Relaxed structures from a DFT study of MgCp2 adsorbed on amorphous Si3N4 with 4.3 NH2 and 4.3 NH per nm²

They can include metastable forms and reference structures, such as a clean host or a free molecule. Learned potentials proposed many of the starting structures, and made any amorphous part.

A slab (C10H38MgN46Si31), relaxed in r2SCAN+rVV10 with the first 39 atoms held:
126
Lattice="10.7284 0 0 0.5929 10.8538 0 0 0 30" pbc="T T F"
H 2.188 4.547 5
H 5.754 2.33 5.18
H 10.494 4.261 5.169
H 3.997 7.335 5.398
H 6.981 8.052 5.417
H 3.483 2.948 5.589
H 6.258 10.457 5.727
H 5.228 4.859 5.786
Si 1.007 4.577 5.898
H 1.956 8.568 6.009
H 10.335 1.802 6.179
N 3.734 6.919 6.282
Si 5.192 1.868 6.478
N 3.711 2.662 6.536
N 8.811 6.255 6.483
H 2.967 10.382 6.474
N 5.474 0.144 6.553
H 8.732 0.884 6.606
H 11.187 8.916 6.608
N 0.959 6.191 6.706
Si 7.428 7.49 6.714
N 8.138 0.096 6.828
Si 4.791 5.75 6.882
Si 2.231 7.385 6.867
N 10.335 8.554 7.019
N 1.193 3.546 7.276
Si 10.277 6.88 7.401
N 3.258 10.443 7.433
Si 10.619 2.415 7.501
N 6.178 6.616 7.522
Si 6.697 0.455 7.707
N 6.376 2.136 7.84
Si 2.889 3.427 7.774
Si 9.291 9.658 7.783
Si 8.696 4.95 7.914
N 7.897 8.588 7.904
N 9.094 3.269 7.985
N 3.942 4.813 8.137
N 2.371 7.853 8.543
Si 2.263 0.795 8.614
N 0.542 1.133 8.55
Si 3.486 9.262 8.63
Si 7.5 3.027 8.832
N 9.8 5.961 8.787
N 7.274 4.74 8.892
N 3.075 2.261 8.996
N 4.981 8.631 9.001
Si 6.64 8.921 9.04
Si 6.427 6.202 9.219
N 7.106 10.534 9.344
N 9.651 10.515 9.313
Si 3.925 5.098 9.825
N 3.424 10.561 9.812
Si 10.536 0.256 9.886
Si 1.96 7.078 10.109
N 7.033 7.597 10.104
N 5.012 6.288 10.248
N 2.304 5.35 10.303
N 7.804 2.435 10.434
Si 10.016 5.757 10.448
Si 8.43 10.344 10.511
Si 3.659 2.455 10.618
N 4.639 3.793 10.588
Si 4.706 7.95 10.619
N 0.971 9.675 10.61
N 10.5 4.125 10.848
N 11.102 7.055 10.758
N 4.741 1.277 11.248
N 10.508 1.353 11.246
N 3.037 7.994 11.151
Si 9.438 2.748 11.274
Si 4.379 10.714 11.267
Si 1.427 4.256 11.368
Si 10.639 8.578 11.432
N 8.963 8.872 11.376
Si 6.463 1.782 11.531
H 5.14 3.982 11.455
N 8.694 6.025 11.5
N 2.218 2.72 11.57
Si 7.911 7.528 11.555
N 5.255 9.284 11.595
Si 2.143 9.37 11.846
N 7.386 0.392 11.9
Si 1.279 1.407 12.222
H 8.676 5.45 12.332
N 2.938 10.847 12.324
H 5.77 9.128 12.456
N 6.249 2.95 12.749
H 7.856 10.677 12.726
N 9.074 3.033 12.912
N 0.868 8.809 12.879
H 7.046 3.503 13.024
N 1.359 4.939 13.008
N 7.038 7.664 13.045
H 0.52 5.491 13.203
H 2.131 5.585 13.162
H 6.397 6.913 13.276
H 8.55 2.364 13.456
H 5.599 2.809 13.509
H 9.44 3.775 13.498
H 0.96 8.124 13.616
H 4.323 4.572 13.693
N 0.845 1.81 13.892
H 7.621 7.832 13.857
H 10.562 1.84 13.994
H 3.851 1.923 13.995
H 1.206 1.084 14.506
H 8.106 5.468 14.517
C 3.979 4.081 14.594
H 9.935 7.432 14.701
C 3.751 2.689 14.754
Mg 1.629 3.712 14.784
C 9.069 5.399 15.007
C 10.032 6.433 15.109
C 9.54 4.289 15.719
C 3.677 4.717 15.82
H 8.999 3.369 15.9
C 0.37 5.964 15.885
H 3.763 5.774 16.024
C 3.304 2.477 16.082
H 1.235 6.532 16.197
C 10.813 4.617 16.256
H 3.068 1.52 16.526
C 3.267 3.727 16.735
H 0.581 4.071 17.049
H 2.975 3.897 17.761

A slab (C10H38MgN46Si31), relaxed in r2SCAN+rVV10 with the first 39 atoms held:
126
Lattice="10.7284 0 0 0.5929 10.8538 0 0 0 30" pbc="T T F"
H 2.188 4.547 5
H 5.754 2.33 5.18
H 10.494 4.261 5.169
H 3.997 7.335 5.398
H 6.981 8.052 5.417
H 3.483 2.948 5.589
H 6.258 10.457 5.727
H 5.228 4.859 5.786
Si 1.007 4.577 5.898
H 1.956 8.568 6.009
H 10.335 1.802 6.179
N 3.734 6.919 6.282
Si 5.192 1.868 6.478
N 3.711 2.662 6.536
N 8.811 6.255 6.483
H 2.967 10.382 6.474
N 5.474 0.144 6.553
H 8.732 0.884 6.606
H 11.187 8.916 6.608
N 0.959 6.191 6.706
Si 7.428 7.49 6.714
N 8.138 0.096 6.828
Si 4.791 5.75 6.882
Si 2.231 7.385 6.867
N 10.335 8.554 7.019
N 1.193 3.546 7.276
Si 10.277 6.88 7.401
N 3.258 10.443 7.433
Si 10.619 2.415 7.501
N 6.178 6.616 7.522
Si 6.697 0.455 7.707
N 6.376 2.136 7.84
Si 2.889 3.427 7.774
Si 9.291 9.658 7.783
Si 8.696 4.95 7.914
N 7.897 8.588 7.904
N 9.094 3.269 7.985
N 3.942 4.813 8.137
N 2.371 7.853 8.543
N 0.543 1.132 8.548
Si 2.264 0.795 8.614
Si 3.486 9.262 8.63
Si 7.5 3.027 8.832
N 9.799 5.961 8.788
N 7.274 4.74 8.891
N 3.076 2.261 8.996
N 4.981 8.63 9.001
Si 6.641 8.921 9.04
Si 6.426 6.201 9.219
N 7.105 10.534 9.344
N 9.65 10.517 9.312
Si 3.924 5.098 9.825
N 3.425 10.561 9.811
Si 10.537 0.256 9.884
Si 1.959 7.077 10.109
N 7.035 7.596 10.102
N 5.012 6.288 10.248
N 2.302 5.349 10.303
N 7.803 2.436 10.434
Si 10.015 5.757 10.45
Si 8.43 10.347 10.511
Si 3.658 2.454 10.617
N 4.636 3.794 10.589
Si 4.705 7.949 10.618
N 0.971 9.674 10.607
N 11.101 7.055 10.76
N 10.498 4.126 10.857
N 4.741 1.277 11.248
N 10.508 1.352 11.243
N 3.037 7.993 11.15
Si 9.437 2.746 11.277
Si 4.38 10.713 11.266
Si 1.428 4.254 11.371
Si 10.638 8.58 11.431
N 8.962 8.875 11.374
Si 6.462 1.784 11.53
H 5.136 3.983 11.457
N 8.689 6.024 11.5
N 2.217 2.717 11.568
Si 7.912 7.53 11.553
N 5.257 9.284 11.593
Si 2.143 9.37 11.844
N 7.386 0.395 11.9
Si 1.279 1.404 12.22
N 2.939 10.845 12.322
H 8.711 5.486 12.358
H 5.768 9.124 12.456
N 6.245 2.955 12.747
H 7.852 10.678 12.724
N 9.088 3.002 12.923
N 0.867 8.811 12.877
H 7.043 3.507 13.023
N 1.374 4.928 13.014
N 7.041 7.668 13.045
H 0.543 5.488 13.219
H 2.156 5.563 13.169
H 6.411 6.912 13.282
H 8.539 2.339 13.448
H 5.599 2.81 13.51
H 9.375 3.783 13.504
H 0.959 8.126 13.615
H 4.339 4.572 13.778
N 0.84 1.802 13.889
H 7.624 7.849 13.854
H 3.872 1.912 13.98
H 10.556 1.858 13.971
H 1.177 1.065 14.503
H 8.051 5.45 14.532
H 9.89 7.415 14.642
C 3.976 4.05 14.654
C 3.754 2.651 14.762
Mg 1.625 3.686 14.787
C 9.026 5.387 15
C 9.991 6.423 15.066
C 9.508 4.291 15.725
C 0.34 5.968 15.835
H 8.971 3.374 15.928
C 3.64 4.642 15.893
C 3.277 2.392 16.07
H 3.716 5.692 16.136
H 1.211 6.542 16.122
C 10.79 4.628 16.234
H 3.034 1.419 16.474
C 3.215 3.618 16.764
H 0.569 4.096 17.031
H 2.901 3.75 17.789

A slab (C10H38MgN46Si31), relaxed in r2SCAN+rVV10 with the first 39 atoms held:
126
Lattice="10.7284 0 0 0.5929 10.8538 0 0 0 30" pbc="T T F"
H 2.188 4.547 5
H 5.754 2.33 5.18
H 10.494 4.261 5.169
H 3.997 7.335 5.398
H 6.981 8.052 5.417
H 3.483 2.948 5.589
H 6.258 10.457 5.727
H 5.228 4.859 5.786
Si 1.007 4.577 5.898
H 1.956 8.568 6.009
H 10.335 1.802 6.179
N 3.734 6.919 6.282
Si 5.192 1.868 6.478
N 3.711 2.662 6.536
N 8.811 6.255 6.483
H 2.967 10.382 6.474
N 5.474 0.144 6.553
H 8.732 0.884 6.606
H 11.187 8.916 6.608
N 0.959 6.191 6.706
Si 7.428 7.49 6.714
N 8.138 0.096 6.828
Si 4.791 5.75 6.882
Si 2.231 7.385 6.867
N 10.335 8.554 7.019
N 1.193 3.546 7.276
Si 10.277 6.88 7.401
N 3.258 10.443 7.433
Si 10.619 2.415 7.501
N 6.178 6.616 7.522
Si 6.697 0.455 7.707
N 6.376 2.136 7.84
Si 2.889 3.427 7.774
Si 9.291 9.658 7.783
Si 8.696 4.95 7.914
N 7.897 8.588 7.904
N 9.094 3.269 7.985
N 3.942 4.813 8.137
N 2.371 7.853 8.543
Si 2.263 0.795 8.616
N 0.542 1.14 8.562
Si 3.486 9.26 8.63
Si 7.495 3.03 8.838
N 9.799 5.965 8.787
N 7.275 4.742 8.895
N 3.08 2.261 8.997
N 4.981 8.627 8.994
Si 6.639 8.919 9.04
Si 6.424 6.201 9.218
N 7.103 10.532 9.343
N 9.646 10.527 9.311
Si 3.918 5.095 9.822
N 3.428 10.56 9.808
Si 10.525 0.27 9.895
Si 1.965 7.067 10.098
N 7.024 7.595 10.112
N 5.009 6.282 10.246
N 2.293 5.343 10.27
Si 10.034 5.745 10.449
N 7.785 2.458 10.458
Si 8.428 10.339 10.507
Si 3.655 2.445 10.621
N 4.633 3.792 10.6
Si 4.712 7.946 10.611
N 0.967 9.683 10.604
N 10.521 4.108 10.809
N 0.385 7.051 10.761
N 3.037 7.997 11.129
N 4.742 1.267 11.241
N 10.477 1.355 11.27
Si 9.43 2.773 11.271
Si 4.38 10.704 11.264
Si 1.455 4.249 11.378
Si 10.641 8.576 11.416
N 8.969 8.863 11.356
Si 6.451 1.77 11.544
H 5.082 4.029 11.477
N 8.732 6.032 11.522
N 2.222 2.69 11.577
Si 7.92 7.518 11.556
N 5.256 9.276 11.592
Si 2.147 9.368 11.83
N 7.386 0.385 11.897
Si 1.266 1.394 12.226
H 8.564 5.32 12.224
N 2.944 10.831 12.318
H 5.809 9.128 12.432
H 7.85 10.664 12.718
N 6.191 2.836 12.854
N 9.002 3.216 12.898
N 0.865 8.813 12.871
N 1.549 4.946 12.952
N 7.074 7.7 13.05
H 1.114 5.85 13.072
H 3.64 6.647 13.125
H 6.868 3.501 13.193
H 6.339 7.056 13.322
H 8.541 2.48 13.422
H 5.338 2.784 13.384
H 9.838 3.467 13.415
H 0.973 8.144 13.619
H 1.3 4.326 13.713
N 0.783 1.815 13.839
H 7.66 7.88 13.855
C 4.05 6.78 14.115
H 10.696 1.301 14.152
H 3.882 8.983 14.441
H 1.524 1.646 14.509
H 4.574 4.698 14.709
H 10.487 6.468 14.731
C 4.157 8.007 14.821
C 4.538 5.748 14.96
C 11.012 6.487 15.676
Mg 2.631 6.644 15.911
H 0.644 4.32 16.078
C 4.712 7.732 16.097
C 4.95 6.337 16.183
H 11.073 8.659 16.173
C 0.739 5.35 16.393
C 0.572 7.64 16.449
H 4.922 8.458 16.869
H 5.376 5.818 17.03
C 1.304 5.802 17.613
C 1.202 7.217 17.646
H 1.727 5.178 18.386
H 1.541 7.858 18.446
